Relaxed structures from a DFT study of these cases:
- an O vacancy with added Se near the interface of amorphous Al2O3 on amorphous InGaZnO4
- an O vacancy near the interface of amorphous Al2O3 on amorphous InGaZnO4

They can include metastable forms and reference structures, such as a clean host or a free molecule. Learned potentials proposed many of the starting structures, and made any amorphous part.

A periodic cell (Al52Ga20In20O157SeZn20), relaxed in r2SCAN:
270
Lattice="11 0 0 0 11 0 0 0 25.6374" pbc="T T T"
Ga 8.308 3.727 0.334
O 7.601 9.471 0.275
O 0.308 9.914 0.256
In 2.59 3.958 0.501
Zn 6.942 0.239 0.702
Zn 3.58 0.554 0.715
O 5.729 7.171 0.667
Ga 5.719 5.292 1.094
O 8.983 5.315 1.089
In 3.607 7.512 1.11
In 9.446 9.099 1.102
O 5.888 3.231 1.195
In 10.963 6.14 1.184
O 1.419 7.714 1.16
O 3.864 5.382 1.343
O 9.098 2.656 1.641
O 3.385 9.81 1.607
O 3.116 2.227 1.651
Zn 0.005 2.895 1.669
O 0.423 0.969 1.77
Zn 1.508 9.655 1.843
O 0.939 4.485 2.204
O 5.841 0.303 2.364
Ga 5.844 2.126 2.6
O 9.692 7.525 2.56
O 8.84 10.572 2.559
O 6.433 5.565 2.878
Zn 8.479 5.794 2.947
Ga 10.41 0.316 3.148
O 4.364 7.712 3.108
Ga 2.897 2.061 3.447
O 0.45 9.731 3.499
In 4.352 9.908 3.481
Zn 8.899 2.864 3.551
O 1.131 6.731 3.743
O 7.192 2.092 3.862
O 4.643 2.717 3.908
Zn 5.022 4.727 3.999
Ga 1.376 4.883 3.99
Ga 10.801 7.98 3.978
O 2.986 0.396 4.155
In 7.466 10.957 4.243
O 9.375 4.563 4.262
Zn 2.946 7.143 4.319
In 6.111 7.356 4.288
O 1.665 3.018 4.356
O 10.118 1.468 4.548
O 6.099 9.424 4.483
O 3.241 5.205 4.607
O 7.989 6.943 5.027
Zn 1.666 10.233 4.991
O 3.04 8.891 5.116
Ga 5.765 2.456 5.524
O 6.218 4.263 5.544
Zn 0.142 2.898 5.641
O 8.813 10.146 5.652
O 10.725 8.156 5.774
O 0.855 4.892 5.907
O 6.664 0.962 6.029
In 8.313 5.024 5.966
O 5.116 6.859 6.114
In 2.8 4.081 6.419
O 4.167 2.375 6.592
In 8.727 8.276 6.64
Zn 0.33 6.536 6.719
O 0.91 10.785 6.69
In 9.828 0.539 6.766
In 3.998 8.379 6.907
Zn 2.766 0.948 7.055
O 1.509 2.519 7.142
O 9.731 2.652 7.078
O 4.226 10.476 7.318
Zn 5.69 5.44 7.367
O 9.448 6.315 7.372
O 1.857 7.67 7.507
Ga 0.85 9.236 7.721
O 7.445 4.497 7.809
O 7.02 8.851 7.788
In 6.442 10.891 7.763
O 4.057 4.557 8.053
O 8.442 0.48 8.414
O 10.131 9.04 8.377
Ga 4.409 2.743 8.533
In 8.082 2.644 8.574
O 6.073 1.938 8.676
In 0.246 3.08 8.755
Zn 8.557 5.603 9.011
O 4.231 8.39 9.035
O 3.314 1.219 9.132
O 1.97 9.774 9.22
Ga 3.901 10.294 9.201
O 5.941 6.151 9.3
O 10.911 1.113 9.39
Zn 2.315 7.74 9.488
O 9.495 3.943 9.628
In 6.311 8.199 9.64
O 1.871 3.909 9.755
O 5.68 10.452 9.914
Zn 1.578 0.476 9.998
Ga 9.943 8.08 9.957
O 0.452 7.08 10.118
O 8.318 7.18 10.169
Ga 4.674 5.272 10.275
In 9.344 0.306 10.448
O 4.531 3.4 10.406
Zn 6.041 1.482 10.613
O 7.979 1.849 10.713
O 3.145 6.414 10.66
Ga 2.836 2.899 11.068
In 1.236 5.459 11.117
O 9.726 9.441 11.245
O 2.077 1.317 11.618
In 9.217 3.209 11.772
O 0.213 3.639 11.758
O 3.362 9.307 11.789
Zn 7.41 6.416 11.869
Ga 4.175 7.489 11.95
O 5.257 5.893 12.01
O 5.902 8.404 11.954
O 7.682 4.562 12.129
O 5.082 1.157 12.218
Zn 5.067 10.258 12.201
O 2.687 4.036 12.529
O 10.063 1.134 12.585
Ga 0.89 1.14 13.011
Ga 9.771 8.891 13.028
O 0.92 5.682 13.237
O 8.257 7.734 13.186
Al 0.995 3.938 13.313
O 0.538 8.274 13.271
Ga 2.287 9.109 13.308
Zn 4.146 4.941 13.431
O 3.259 7.341 13.513
Ga 5.744 1.916 13.709
O 7.591 2.216 13.796
Al 7.306 4.106 13.814
Ga 6.647 8.41 13.822
O 5.554 3.726 13.904
O 1.457 10.693 13.933
O 6.232 10.179 14.056
O 1.161 2.481 14.234
Se 9.686 4.209 14.41
Al 0.685 6.9 14.422
O 9.47 9.959 14.486
In 9.171 1.106 14.725
O 7.218 5.545 14.947
O 3.034 9.199 15.115
O 10.216 7.221 15.336
Al 3.58 7.485 15.347
O 5.67 7.617 15.256
O 5.226 1.377 15.424
O 4.063 5.675 15.377
Al 8.716 6.299 15.725
O 1.887 6.681 15.664
Al 1.874 10.395 15.7
Al 6.147 10.882 15.686
O 3.015 3.383 15.869
Al 5.727 5.71 15.931
Al 9.805 8.904 15.897
Al 1.328 2.486 16.075
O 7.8 0.259 16.217
Al 2.434 5.036 16.197
O 8.203 8.092 16.235
O 2.167 0.967 16.34
O 10.485 1.875 16.281
Al 4.54 2.722 16.446
O 0.378 9.621 16.407
O 0.715 4.203 16.526
Al 9.834 3.529 16.78
O 5.714 4.052 16.773
O 5.528 9.698 16.821
Al 6.57 8.179 16.939
O 8.855 5.124 17.113
O 8.068 2.754 17.232
O 3.872 7.649 17.288
O 6.526 6.375 17.431
Al 7.27 4.276 17.604
O 2.676 10.119 17.708
Al 7.902 1.101 17.783
O 2.599 5.215 17.943
Al 4.162 9.283 17.852
O 4.245 1.893 17.964
Al 0.908 9.529 18.131
Al 2.585 0.999 18.192
O 1.478 2.476 18.184
Al 2.735 6.875 18.418
Al 1.121 4.284 18.518
O 10.22 3.425 18.589
O 1.342 7.895 18.592
O 6.477 0.505 18.655
O 6.835 8.501 18.708
O 10.174 9.036 18.683
O 9.33 0.774 18.776
O 0.836 0.142 18.927
Al 10.884 1.763 18.864
O 0.061 5.689 18.88
Al 7.201 6.76 19.147
O 7.466 4.674 19.328
Al 9.427 4.989 19.305
Al 10.666 7.375 19.323
O 8.92 6.764 19.421
Al 5.095 1.462 19.497
O 4.574 9.291 19.631
Al 9.484 10.274 19.719
Al 6.399 9.938 19.798
O 3.325 0.809 19.928
O 3.463 6.747 20.015
O 1.844 4.241 20.337
O 5.955 6.352 20.353
O 5.977 2.756 20.473
O 0.433 1.857 20.596
O 7.987 10.197 20.558
Al 0.987 0.13 20.805
Al 6.154 4.585 20.788
Al 4.869 7.728 20.784
O 5.566 0.303 20.901
O 2.063 9.687 20.885
O 9.784 4.65 21.017
O 0.123 7.398 21.043
Al 3.764 10.389 20.994
Al 2.946 5.436 21.067
O 10.431 10.348 21.164
Al 1.332 3.007 21.498
O 6.235 8.734 21.471
O 4.38 4.537 21.636
Al 6.597 1.617 21.832
Al 1.672 8.119 21.811
Al 0.089 5.729 21.876
O 3.657 8.277 22.04
O 1.873 6.259 22.207
Al 7.601 9.592 22.169
O 8.26 2.308 22.272
O 7.185 4.831 22.311
Al 8.85 4.146 22.43
O 2.712 2.421 22.513
O 1.036 0.375 22.616
O 0.513 3.982 22.685
O 3.886 10.908 22.802
Al 4.157 3.345 22.929
Al 10.613 10.199 22.94
O 6.999 0.081 23.042
O 9.06 9.051 23.044
O 5.622 2.372 23.146
O 9.822 5.905 23.16
O 0.76 8.79 23.313
Al 2.497 0.835 23.351
O 5.038 6.427 23.598
Al 6.59 5.747 23.719
Al 4.175 7.906 23.664
Al 9.305 7.436 23.807
Al 5.366 10.818 23.78
Al 8.708 1.689 23.891
O 10.006 0.513 24.23
O 9.324 3.511 24.213
O 7.6 7.14 24.221
O 5.399 9.111 24.284
Al 0.102 3.948 24.359
O 4.078 3.475 24.697
O 2.86 8.047 24.797
O 2.174 0.56 25.019
Al 5.734 2.648 25.036
Al 1.07 8.374 25.047
O 6.705 4.585 25.097
O 7.519 1.94 25.208
O 1.013 5.158 25.238
Al 6.599 8.211 25.232
O 5.217 0.81 25.258
O 10.278 7.662 25.283
O 0.586 2.587 25.375
Al 0.46 0.752 25.533

A periodic cell (Al52Ga20In20O157SeZn20, charge +1, net moment 1 μB), relaxed in r2SCAN:
270
Lattice="11 0 0 0 11 0 0 0 25.6374" pbc="T T T"
Ga 8.312 3.749 0.34
O 7.603 9.493 0.257
O 0.307 9.939 0.267
In 2.596 3.964 0.506
Zn 6.971 0.26 0.727
Zn 3.588 0.552 0.702
O 5.729 7.188 0.66
Ga 5.719 5.305 1.089
O 8.997 5.33 1.095
In 3.609 7.523 1.093
In 9.442 9.119 1.091
O 5.897 3.242 1.194
In 10.974 6.162 1.18
O 1.427 7.735 1.155
O 3.866 5.392 1.347
O 3.127 2.222 1.646
O 9.096 2.663 1.638
O 3.375 9.829 1.616
Zn 10.998 2.912 1.67
O 0.431 0.991 1.779
Zn 1.5 9.665 1.852
O 0.944 4.492 2.187
O 5.835 0.309 2.377
O 9.662 7.549 2.548
O 8.803 10.617 2.514
Ga 5.808 2.137 2.595
O 6.419 5.571 2.877
Zn 8.468 5.817 2.943
Ga 10.377 0.336 3.124
O 4.34 7.716 3.096
Ga 2.864 2.052 3.436
Zn 8.861 2.876 3.536
O 0.404 9.742 3.482
In 4.321 9.91 3.496
O 1.072 6.726 3.719
O 7.155 2.117 3.864
O 4.606 2.726 3.902
Zn 4.981 4.736 3.967
Ga 1.34 4.88 3.976
Ga 10.761 7.992 3.972
O 2.967 0.405 4.195
In 7.42 10.969 4.21
O 1.631 3.013 4.339
O 9.355 4.565 4.258
Zn 2.895 7.138 4.256
In 6.076 7.357 4.282
O 10.081 1.471 4.537
O 6.067 9.424 4.489
O 3.201 5.206 4.592
O 7.958 6.936 5.007
Zn 1.62 10.225 4.966
O 2.975 8.868 5.09
Ga 5.72 2.462 5.511
O 6.157 4.276 5.543
Zn 0.092 2.913 5.609
O 8.78 10.132 5.591
O 10.692 8.156 5.772
O 0.818 4.883 5.889
In 8.266 5.014 5.946
O 6.627 0.973 6.017
O 5.069 6.83 6.095
In 2.767 4.071 6.389
O 4.125 2.377 6.587
In 8.677 8.276 6.605
In 9.785 0.535 6.699
Zn 0.272 6.515 6.699
O 0.865 10.773 6.665
In 3.9 8.306 6.883
Zn 2.723 0.926 6.972
O 1.476 2.521 7.112
O 9.683 2.642 7.051
Zn 5.628 5.376 7.322
O 4.178 10.411 7.26
O 9.395 6.304 7.353
O 1.789 7.632 7.505
O 6.964 8.849 7.746
Ga 0.785 9.213 7.68
In 6.349 10.873 7.717
O 7.41 4.447 7.79
O 3.97 4.52 8.106
O 8.37 0.437 8.338
O 10.066 9.014 8.349
In 8.022 2.591 8.524
Ga 4.296 2.683 8.562
O 5.984 1.918 8.684
In 0.208 3.05 8.698
O 3.221 1.145 9.038
Zn 8.526 5.546 8.973
O 4.14 8.331 9.022
Ga 3.794 10.238 9.12
O 5.836 6.106 9.214
O 1.882 9.73 9.199
O 10.85 1.081 9.312
Zn 2.192 7.674 9.503
In 6.234 8.135 9.546
O 9.483 3.91 9.614
Zn 1.522 0.477 9.947
O 1.713 3.89 9.868
Ga 9.868 7.992 9.884
O 5.561 10.415 9.892
Ga 4.511 5.237 10.138
O 0.348 6.97 10.113
O 8.215 7.132 10.093
In 9.29 0.188 10.317
O 4.369 3.367 10.451
Zn 5.983 1.497 10.614
O 7.928 1.793 10.627
O 3.023 6.344 10.684
Ga 2.677 2.937 11.207
In 1.046 5.385 11.25
O 9.692 9.33 11.178
O 2.004 1.278 11.6
In 9.223 3.111 11.649
O 3.236 9.211 11.72
Zn 7.34 6.387 11.788
O 5.273 5.902 11.866
Ga 4.133 7.467 11.867
Zn 4.912 10.251 11.926
O 0.176 3.48 12.012
O 5.815 8.473 11.972
O 4.913 1.124 12.163
O 7.87 4.601 12.169
O 9.944 0.887 12.366
O 2.571 4.073 12.703
Ga 0.742 1.039 12.929
Ga 9.779 8.722 12.931
O 8.212 7.678 13.099
O 0.483 5.601 13.266
O 0.53 8.164 13.312
Ga 2.235 9.04 13.282
Zn 4.08 5.101 13.354
O 7.323 2.19 13.469
O 3.298 7.231 13.473
Ga 5.47 1.984 13.634
Al 0.94 3.922 13.651
Al 7.202 4.088 13.693
Ga 6.66 8.474 13.731
O 5.454 3.817 13.842
O 1.425 10.629 13.873
O 6.549 10.282 14.061
In 8.671 0.687 14.24
O 0.993 2.252 14.251
O 9.494 9.79 14.404
Al 0.629 6.792 14.492
Se 9.45 3.155 14.577
O 7.36 5.466 14.889
O 3.108 9.219 15.019
O 5.761 7.614 15.193
Al 3.614 7.506 15.315
O 5.217 1.389 15.373
O 4.121 5.707 15.375
O 10.164 7.096 15.412
O 0.928 4.314 15.537
O 1.949 6.759 15.622
Al 1.916 10.405 15.633
Al 6.142 10.906 15.679
Al 5.806 5.683 15.829
O 3.116 3.352 15.855
Al 8.609 6.367 15.92
Al 9.868 8.855 15.876
Al 1.4 2.502 16.053
Al 2.513 5.042 16.058
O 7.789 0.296 16.202
O 2.226 0.966 16.323
O 8.238 8.159 16.296
O 0.431 9.59 16.359
Al 4.6 2.714 16.459
O 5.766 4.059 16.723
O 10.731 1.972 16.755
O 5.523 9.696 16.767
Al 6.57 8.201 16.905
Al 9.625 3.33 16.977
O 8.882 5.013 17.064
O 6.683 6.347 17.32
O 3.938 7.633 17.276
O 7.983 2.71 17.453
Al 7.244 4.296 17.657
O 2.73 10.111 17.662
Al 7.908 1.012 17.822
O 2.478 5.218 17.828
Al 4.197 9.273 17.859
O 4.343 1.875 17.957
O 1.645 2.64 18.143
Al 0.97 9.556 18.09
Al 2.647 1.03 18.165
Al 2.747 6.856 18.367
O 1.393 7.921 18.573
O 6.482 0.42 18.663
Al 10.966 1.776 18.654
O 10.292 3.509 18.654
O 6.786 8.464 18.685
O 10.246 9.074 18.68
O 0.932 0.198 18.847
O 9.365 0.762 18.77
Al 1.221 4.297 18.761
O 0.137 5.716 18.937
Al 7.236 6.762 19.148
O 7.497 4.745 19.347
Al 9.487 5.033 19.346
O 8.973 6.799 19.332
Al 10.732 7.42 19.323
Al 5.142 1.452 19.51
O 4.578 9.297 19.638
Al 9.515 10.286 19.718
Al 6.409 9.908 19.821
O 3.373 0.83 19.908
O 3.477 6.71 19.974
O 5.965 6.364 20.334
O 1.92 4.259 20.433
O 0.508 1.914 20.475
O 6.02 2.772 20.465
O 8.017 10.143 20.541
Al 1.013 0.196 20.752
Al 6.171 4.604 20.818
Al 4.872 7.736 20.761
O 5.6 0.313 20.915
O 2.076 9.737 20.879
O 9.795 4.718 21.05
Al 3.779 10.416 20.99
Al 2.991 5.485 21.141
O 0.138 7.44 21.055
O 10.469 10.402 21.143
Al 1.341 2.98 21.538
O 6.245 8.738 21.46
O 4.423 4.562 21.668
Al 6.628 1.633 21.843
Al 1.68 8.175 21.819
Al 0.107 5.772 21.914
O 3.657 8.272 22.017
O 1.881 6.304 22.237
Al 7.618 9.595 22.171
O 8.285 2.334 22.282
O 7.207 4.859 22.325
O 2.746 2.442 22.531
Al 8.872 4.174 22.457
O 1.043 0.48 22.569
O 0.509 3.986 22.692
O 3.899 10.916 22.797
Al 4.186 3.359 22.949
Al 10.639 10.258 22.919
O 7.024 0.091 23.036
O 9.091 9.077 23.029
O 5.644 2.379 23.152
O 9.842 5.935 23.191
Al 2.512 0.849 23.345
O 0.793 8.87 23.312
O 5.045 6.449 23.592
Al 6.598 5.773 23.73
Al 4.18 7.928 23.652
Al 9.312 7.47 23.815
Al 5.385 10.838 23.775
Al 8.727 1.712 23.902
O 10.032 0.541 24.223
O 9.337 3.533 24.23
O 7.605 7.173 24.215
O 5.405 9.128 24.266
Al 0.116 3.964 24.373
O 4.101 3.489 24.711
O 2.866 8.074 24.786
O 2.177 0.554 25.006
Al 5.747 2.649 25.047
Al 1.079 8.414 25.046
O 6.718 4.612 25.106
O 7.53 1.953 25.21
O 1.03 5.178 25.237
Al 6.597 8.235 25.23
O 5.23 0.818 25.26
O 10.295 7.692 25.277
O 0.609 2.603 25.382
Al 0.473 0.771 25.54

A periodic cell (Al52Ga20In20O157SeZn20, charge +1, net moment 1 μB), relaxed in r2SCAN:
270
Lattice="11 0 0 0 11 0 0 0 25.6374" pbc="T T T"
Ga 8.308 3.75 0.329
O 7.584 9.48 0.259
O 0.296 9.924 0.255
In 2.587 3.97 0.502
Zn 6.966 0.257 0.715
Zn 3.569 0.563 0.718
O 5.713 7.183 0.669
Ga 5.711 5.304 1.086
O 8.973 5.335 1.1
In 3.593 7.518 1.11
In 9.428 9.104 1.076
O 5.873 3.246 1.187
In 10.952 6.155 1.192
O 1.407 7.727 1.171
O 3.857 5.388 1.356
O 9.111 2.673 1.625
O 3.358 9.834 1.627
O 3.111 2.235 1.661
Zn 0.018 2.916 1.663
O 0.429 0.987 1.76
Zn 1.481 9.662 1.851
O 0.937 4.51 2.21
O 5.84 0.316 2.387
O 8.795 10.629 2.471
Ga 5.804 2.15 2.591
O 9.66 7.559 2.566
O 6.417 5.582 2.874
Zn 8.462 5.833 2.951
Ga 10.367 0.336 3.091
O 4.319 7.72 3.11
Ga 2.864 2.075 3.453
Zn 8.87 2.917 3.515
O 0.402 9.76 3.5
In 4.294 9.916 3.507
O 7.17 2.145 3.838
O 1.071 6.753 3.773
O 4.612 2.742 3.906
Zn 4.984 4.75 3.968
Ga 1.355 4.909 3.999
Ga 10.75 8.017 3.996
In 7.383 10.963 4.139
O 2.956 0.427 4.205
O 9.386 4.589 4.264
Zn 2.896 7.162 4.305
In 6.068 7.36 4.28
O 1.636 3.047 4.355
O 10.106 1.5 4.494
O 6.04 9.424 4.496
O 3.217 5.229 4.617
O 7.957 6.945 5.009
Zn 1.613 10.258 5.003
O 2.977 8.905 5.114
Ga 5.757 2.493 5.493
O 6.194 4.305 5.529
O 8.766 10.11 5.491
Zn 0.143 2.968 5.64
O 10.681 8.192 5.805
O 6.607 0.954 5.946
O 0.863 4.927 5.944
In 8.306 5.038 5.956
O 5.083 6.893 6.118
In 2.808 4.116 6.444
In 9.775 0.584 6.494
O 4.184 2.414 6.609
In 8.672 8.291 6.591
Zn 0.303 6.57 6.733
O 0.827 10.806 6.69
In 3.919 8.38 6.904
Zn 2.775 0.982 7.037
O 9.749 2.669 7.034
O 1.527 2.525 7.131
Zn 5.692 5.456 7.326
O 4.165 10.493 7.304
O 9.414 6.359 7.387
O 1.796 7.728 7.537
In 6.377 10.883 7.665
O 7.445 4.472 7.785
O 7.039 8.875 7.792
Ga 0.794 9.3 7.773
O 4.075 4.583 8.083
O 8.431 0.481 8.159
In 8.103 2.616 8.521
Ga 4.452 2.749 8.537
O 10.095 9.135 8.536
O 6.103 1.909 8.654
In 0.254 3.05 8.74
Zn 8.543 5.568 9.003
O 4.215 8.408 9.025
O 3.335 1.241 9.179
O 5.967 6.173 9.244
O 1.958 9.804 9.244
Ga 3.891 10.315 9.199
O 10.914 1.157 9.53
Zn 2.315 7.765 9.51
O 9.479 3.885 9.621
In 6.308 8.206 9.633
O 1.888 3.868 9.75
O 5.705 10.435 9.842
In 9.31 0.003 10.011
Ga 9.953 7.991 10.019
Zn 1.577 0.474 10.076
O 0.483 7.039 10.111
Ga 4.689 5.278 10.197
O 8.322 7.116 10.202
O 4.587 3.411 10.387
Zn 6.13 1.347 10.573
O 8.081 1.62 10.624
O 3.188 6.415 10.656
Ga 2.905 2.853 11.032
In 1.28 5.423 11.099
O 9.724 9.4 11.26
O 2.121 1.312 11.676
In 9.301 2.96 11.71
O 0.225 3.65 11.783
O 3.363 9.298 11.797
O 5.368 5.889 11.944
Zn 7.453 6.333 11.886
Ga 4.227 7.487 11.927
O 5.912 8.442 11.946
O 5.16 1.144 12.198
O 7.982 4.518 12.297
Zn 5.038 10.255 12.278
O 2.764 4.015 12.483
O 10.092 1.182 12.784
Ga 9.772 8.878 13.044
Ga 0.924 1.133 13.066
O 1.037 5.671 13.238
O 8.266 7.694 13.199
Al 1.109 3.924 13.279
O 0.546 8.247 13.271
Ga 2.294 9.082 13.314
Zn 4.182 4.987 13.388
O 3.347 7.305 13.503
Ga 5.765 1.914 13.706
O 5.572 3.732 13.844
Ga 6.665 8.401 13.809
O 7.625 2.235 13.878
Al 7.317 4.054 13.871
O 1.476 10.666 13.956
O 6.231 10.164 14.072
O 1.216 2.503 14.249
Al 0.694 6.874 14.422
Se 9.825 4.307 14.458
O 9.459 9.909 14.517
In 9.19 1.043 14.753
O 7.276 5.485 14.981
O 3.058 9.173 15.105
Al 3.61 7.466 15.343
O 5.716 7.582 15.258
O 5.226 1.377 15.414
O 4.086 5.655 15.376
O 10.251 7.215 15.372
O 1.913 6.681 15.652
Al 1.905 10.371 15.721
Al 6.143 10.876 15.698
Al 8.751 6.297 15.774
O 3.008 3.383 15.899
Al 5.75 5.694 15.931
Al 9.829 8.883 15.934
Al 1.323 2.486 16.077
O 7.793 0.254 16.234
Al 2.443 5.039 16.182
O 2.152 0.963 16.347
O 10.463 1.897 16.271
O 8.23 8.063 16.279
O 0.651 4.21 16.421
O 0.394 9.62 16.419
Al 4.534 2.712 16.456
O 5.72 4.032 16.766
O 5.531 9.676 16.817
Al 9.792 3.495 16.855
Al 6.583 8.162 16.946
O 8.865 5.105 17.149
O 8.061 2.755 17.267
O 3.881 7.628 17.291
O 6.54 6.345 17.442
Al 7.254 4.286 17.63
O 2.687 10.107 17.69
Al 7.892 1.092 17.802
O 2.548 5.208 17.931
Al 4.17 9.264 17.857
O 4.239 1.882 17.968
Al 0.917 9.529 18.141
Al 2.578 0.998 18.193
O 1.461 2.504 18.155
Al 2.729 6.866 18.417
O 10.229 3.423 18.625
Al 1.122 4.286 18.601
O 1.341 7.891 18.596
O 6.466 0.496 18.659
O 6.824 8.489 18.714
O 10.178 9.041 18.685
O 9.336 0.771 18.777
O 0.857 0.156 18.918
Al 10.887 1.757 18.883
O 0.054 5.687 18.897
Al 7.196 6.758 19.168
Al 9.415 4.998 19.328
Al 10.665 7.379 19.334
O 7.466 4.672 19.352
O 8.917 6.77 19.429
Al 5.086 1.456 19.507
O 4.566 9.285 19.634
Al 9.477 10.27 19.726
Al 6.39 9.928 19.81
O 3.314 0.808 19.931
O 3.46 6.731 20.01
O 1.853 4.234 20.355
O 5.947 6.347 20.364
O 5.969 2.752 20.478
O 0.449 1.862 20.596
O 7.981 10.197 20.561
Al 0.997 0.133 20.809
Al 6.145 4.58 20.804
Al 4.862 7.724 20.788
O 5.556 0.298 20.904
O 2.059 9.685 20.881
O 9.782 4.655 21.032
Al 3.761 10.386 21.002
Al 2.947 5.441 21.088
O 0.116 7.403 21.052
O 10.435 10.358 21.159
Al 1.334 3.004 21.524
O 6.231 8.733 21.467
O 4.377 4.536 21.648
Al 6.591 1.613 21.841
Al 1.665 8.125 21.818
Al 0.082 5.738 21.894
O 3.648 8.275 22.039
O 1.867 6.265 22.214
Al 7.593 9.593 22.176
O 8.254 2.312 22.278
O 7.178 4.833 22.32
Al 8.84 4.15 22.44
O 2.713 2.421 22.525
O 1.036 0.382 22.616
O 0.515 3.994 22.694
O 3.883 10.907 22.807
Al 4.156 3.346 22.941
Al 10.609 10.207 22.939
O 6.99 0.082 23.044
O 9.059 9.059 23.041
O 5.616 2.369 23.154
O 9.814 5.91 23.172
O 0.756 8.8 23.314
Al 2.497 0.834 23.357
O 5.027 6.431 23.6
Al 6.582 5.757 23.721
Al 4.162 7.91 23.667
Al 9.296 7.444 23.809
Al 5.36 10.824 23.792
Al 8.705 1.697 23.898
O 10.005 0.524 24.228
O 9.322 3.519 24.217
O 7.588 7.154 24.218
O 5.383 9.115 24.281
Al 0.1 3.963 24.366
O 4.077 3.482 24.705
O 2.848 8.053 24.802
O 2.17 0.56 25.021
Al 5.729 2.647 25.041
O 6.708 4.602 25.102
Al 1.061 8.384 25.05
O 7.515 1.949 25.213
O 1.006 5.174 25.247
Al 6.582 8.219 25.23
O 5.215 0.812 25.274
O 10.271 7.668 25.282
O 0.595 2.6 25.37
Al 0.457 0.764 25.527
